Computed properties of KLaPbF6 (P3)

This crystal was built from CsLaPbF6 (P3; itself a constructed crystal) by replacing Cs by K.

How was it computed?
The geometry is from r2SCAN (our DFT code, 500 eV cutoff) under symmetry constraints. Values from the hybrid HSE06 (VASP) and PBEsol (our DFT code) follow a separate relaxation.

Computing times, on virtual CPUs of a shared Intel Xeon server
Method | k-points | One run
r2SCAN (our DFT code) | 4×4×6 | 45 s on 1 CPU
PBEsol (our DFT code) | 4×4×6 | 37 s on 1 CPU
r2SCAN+rVV10 (our DFT code) | 4×4×6 | 25 s on 1 CPU
TASK (VASP) | 4×4×6 | not given
r2SCANh (our DFT code) | 3×3×4 | 2.2 min on 1 CPU
HSE06 (VASP) | 3×3×4 | not given
One run is the wall time to compute the 9-atom cell from scratch, at fixed geometry with those k-points, plus any analysis of its bands, orbitals and charges, which differs between methods. Semilocal runs correct the energies, forces and stresses of r2SCANh (our DFT code) and HSE06 (VASP) for a coarse k-mesh, and a single run's time leaves them out.

Spin-orbit coupling is left out of the properties listed below, though the crystal holds Pb. The HSE06 k-mesh is coarse, which can put its gap about 0.05 eV off.

Where are the atoms?
data_KLaPbF6
_symmetry_space_group_name_H-M 'P3'
_symmetry_Int_Tables_number 143
_cell_length_a 6.517
_cell_length_b 6.517
_cell_length_c 3.8
_cell_angle_alpha 90
_cell_angle_beta 90
_cell_angle_gamma 120
loop_
_atom_site_label
_atom_site_fract_x
_atom_site_fract_y
_atom_site_fract_z
F1 0.0636 0.3679 0.4643
F2 0.425 0.3322 0.9611
K1 0 0 0.9761
La1 0.6667 0.3333 0.4613
Pb1 0.3333 0.6667 0.9442

What is known of its stability?
At 0 K, r2SCAN finds a vibration that is very soft or unstable. Local-orbital PBEsol in the program CP2K and r2SCAN+rVV10 in our DFT code relax the crystal into a higher symmetry, or very nearly so.

What does the calculation predict?
Property | Method and value
Band gap (eV) | r2SCAN gives 5.65, HSE06 gives 6.56, PBEsol gives 5.07
Formation energy (eV/atom) | r2SCAN gives −3.542, HSE06 gives −3.406, PBEsol gives −3.268
Volume per atom (Å³) | r2SCAN gives 15.53, HSE06 gives 15.87, PBEsol gives 15.33
Bulk modulus (GPa) | PBEsol gives 57
Harmonic-mean electron mass (m_e) | r2SCAN gives 1.653, HSE06 gives 1.395, PBEsol gives 1.770
Harmonic-mean hole mass (m_e) | r2SCAN gives 2.65, HSE06 gives 2.61, PBEsol gives 2.52

In r2SCAN the gap is direct; the valence edge is mainly F p and Pb s; the conduction edge is mainly Pb p.